Relaxed structures from a DFT study of interstitial W in Si (Fd-3m)

They can include metastable forms, forms that only their symmetry keeps from distorting, and reference structures, such as a clean host or a free molecule. Many lattices were held, and may come from another functional. Learned potentials proposed many of the starting structures, and made any amorphous part.

A supercell with the defect (216 Si and 1 W atoms), relaxed in r2SCAN:
217
Lattice="16.3327 0 0 0 0 16.3327 0 -16.3327 0" pbc="T T T"
Si 6.127 -15.654 0.679
Si 0.672 -15.645 0.689
Si 11.52 -15.602 0.729
Si 3.404 -12.931 0.682
Si 8.837 -12.922 0.668
Si 14.299 -12.939 0.69
Si 0.68 -10.206 0.682
Si 6.123 -10.206 0.68
Si 11.57 -10.211 0.679
Si 3.403 -7.487 0.68
Si 8.847 -7.488 0.681
Si 14.289 -7.484 0.679
Si 0.688 -4.773 0.669
Si 6.123 -4.764 0.682
Si 11.563 -4.755 0.687
Si 14.339 -2.09 0.729
Si 3.399 -2.04 0.68
Si 8.856 -2.048 0.687
Si 4.767 -14.292 2.041
Si 15.661 -14.283 2.048
Si 2.043 -11.567 2.041
Si 7.483 -11.566 2.041
Si 12.936 -11.569 2.039
Si 4.764 -8.846 2.042
Si 10.209 -8.85 2.04
Si 15.651 -8.844 2.041
Si 2.044 -6.127 2.042
Si 7.485 -6.126 2.041
Si 12.925 -6.125 2.038
Si 4.761 -3.402 2.041
Si 10.203 -3.408 2.046
Si 2.042 -0.674 2.039
Si 7.486 -0.686 2.038
Si 10.176 -14.262 2.073
Si 15.681 -3.433 2.073
Si 12.935 -0.674 2.069
Si 3.404 -15.652 3.403
Si 8.837 -15.665 3.413
Si 14.301 -15.642 3.397
Si 0.685 -12.926 3.407
Si 6.125 -12.931 3.403
Si 11.581 -12.922 3.412
Si 3.403 -10.208 3.403
Si 8.847 -10.208 3.402
Si 14.291 -10.207 3.404
Si 0.68 -7.486 3.403
Si 6.124 -7.486 3.403
Si 11.568 -7.488 3.403
Si 3.403 -4.763 3.403
Si 8.844 -4.767 3.406
Si 14.279 -4.774 3.413
Si 0.689 -2.03 3.412
Si 6.123 -2.042 3.403
Si 11.563 -2.047 3.394
Si 2.043 -14.291 4.765
Si 7.482 -14.291 4.767
Si 12.937 -14.293 4.765
Si 4.764 -11.569 4.764
Si 10.208 -11.566 4.766
Si 15.652 -11.567 4.765
Si 2.042 -8.847 4.764
Si 7.486 -8.847 4.764
Si 12.93 -8.847 4.764
Si 4.764 -6.125 4.764
Si 10.209 -6.126 4.765
Si 15.653 -6.128 4.768
Si 2.045 -3.403 4.766
Si 7.485 -3.402 4.764
Si 12.924 -3.399 4.764
Si 4.764 -0.68 4.764
Si 10.212 -0.686 4.764
Si 15.65 -0.674 4.765
Si 0.681 -15.651 6.128
Si 6.122 -15.654 6.127
Si 11.571 -15.654 6.123
Si 3.403 -12.931 6.126
Si 8.847 -12.931 6.125
Si 14.292 -12.93 6.127
Si 0.68 -10.208 6.126
Si 6.125 -10.209 6.125
Si 11.569 -10.207 6.127
Si 3.402 -7.486 6.125
Si 8.847 -7.486 6.125
Si 14.289 -7.488 6.127
Si 0.68 -4.764 6.125
Si 6.124 -4.764 6.125
Si 11.568 -4.763 6.127
Si 3.403 -2.041 6.127
Si 8.847 -2.042 6.127
Si 14.29 -2.04 6.123
Si 4.763 -14.29 7.486
Si 10.209 -14.292 7.483
Si 15.651 -14.291 7.489
Si 2.042 -11.569 7.486
Si 7.486 -11.569 7.486
Si 12.93 -11.568 7.486
Si 4.764 -8.847 7.486
Si 10.208 -8.846 7.486
Si 15.653 -8.847 7.486
Si 2.042 -6.125 7.486
Si 7.486 -6.125 7.486
Si 12.93 -6.125 7.486
Si 4.764 -3.403 7.485
Si 10.209 -3.401 7.488
Si 15.652 -3.402 7.483
Si 2.042 -0.68 7.486
Si 7.486 -0.68 7.485
Si 12.93 -0.68 7.486
Si 3.403 -15.654 8.846
Si 8.846 -15.652 8.845
Si 0.679 -12.931 8.848
Si 6.124 -12.931 8.847
Si 11.568 -12.931 8.846
Si 3.402 -10.209 8.847
Si 8.846 -10.208 8.847
Si 14.289 -10.206 8.846
Si 0.68 -7.487 8.847
Si 6.125 -7.486 8.847
Si 11.569 -7.487 8.846
Si 3.403 -4.764 8.846
Si 8.847 -4.763 8.847
Si 14.291 -4.765 8.846
Si 0.68 -2.043 8.845
Si 6.123 -2.041 8.845
Si 14.289 -15.654 8.85
Si 11.57 -2.04 8.85
Si 2.044 -14.291 10.205
Si 7.484 -14.291 10.206
Si 12.924 -14.294 10.208
Si 4.764 -11.569 10.208
Si 10.208 -11.567 10.206
Si 15.652 -11.566 10.205
Si 2.042 -8.847 10.208
Si 7.486 -8.847 10.208
Si 12.93 -8.847 10.208
Si 4.764 -6.125 10.208
Si 10.207 -6.127 10.205
Si 15.653 -6.127 10.206
Si 2.044 -3.402 10.206
Si 7.483 -3.402 10.205
Si 12.936 -3.401 10.207
Si 4.764 -0.68 10.208
Si 10.21 -0.674 10.207
Si 15.649 -0.686 10.208
Si 0.689 -15.665 11.561
Si 6.122 -15.651 11.569
Si 11.56 -15.646 11.578
Si 3.402 -12.931 11.57
Si 8.842 -12.926 11.565
Si 14.278 -12.921 11.56
Si 0.68 -10.209 11.57
Si 6.124 -10.208 11.57
Si 11.567 -10.206 11.57
Si 3.403 -7.487 11.569
Si 8.847 -7.486 11.57
Si 14.292 -7.488 11.569
Si 0.685 -4.769 11.564
Si 6.124 -4.764 11.57
Si 11.581 -4.773 11.561
Si 14.299 -2.051 11.577
Si 3.404 -2.043 11.569
Si 8.837 -2.029 11.56
Si 4.761 -14.291 12.931
Si 10.201 -14.283 12.922
Si 15.681 -14.26 12.901
Si 2.045 -11.566 12.93
Si 7.484 -11.567 12.93
Si 12.924 -11.569 12.933
Si 4.764 -8.847 12.929
Si 10.208 -8.844 12.931
Si 15.652 -8.849 12.93
Si 2.044 -6.127 12.93
Si 7.482 -6.128 12.93
Si 12.937 -6.126 12.932
Si 4.766 -3.402 12.93
Si 10.176 -3.433 12.9
Si 15.661 -3.41 12.921
Si 2.042 -0.686 12.933
Si 7.485 -0.674 12.932
Si 12.931 -0.682 12.902
Si 14.337 -15.607 14.244
Si 11.52 -2.091 14.243
Si 3.399 -15.654 14.293
Si 8.854 -15.643 14.282
Si 0.689 -12.921 14.305
Si 6.122 -12.93 14.29
Si 11.56 -12.939 14.284
Si 3.404 -10.207 14.293
Si 8.846 -10.207 14.291
Si 14.289 -10.211 14.293
Si 0.681 -7.489 14.29
Si 6.122 -7.488 14.293
Si 11.57 -7.484 14.293
Si 3.404 -4.765 14.291
Si 8.837 -4.773 14.303
Si 14.302 -4.758 14.281
Si 0.673 -2.051 14.283
Si 6.127 -2.04 14.293
Si 7.485 -14.293 15.645
Si 10.21 -11.569 15.645
Si 15.651 -6.126 15.646
Si 2.043 -3.401 15.646
Si 12.935 -3.431 15.646
Si 10.182 -0.675 15.648
W 12.934 -0.678 15.649
Si 2.042 -14.294 15.658
Si 12.929 -14.264 15.654
Si 4.764 -11.569 15.652
Si 15.649 -11.569 15.658
Si 2.042 -8.847 15.652
Si 7.486 -8.847 15.652
Si 12.93 -8.847 15.652
Si 4.764 -6.125 15.652
Si 10.211 -6.125 15.658
Si 7.486 -3.399 15.658
Si 4.763 -0.68 15.652
Si 15.68 -0.681 15.651
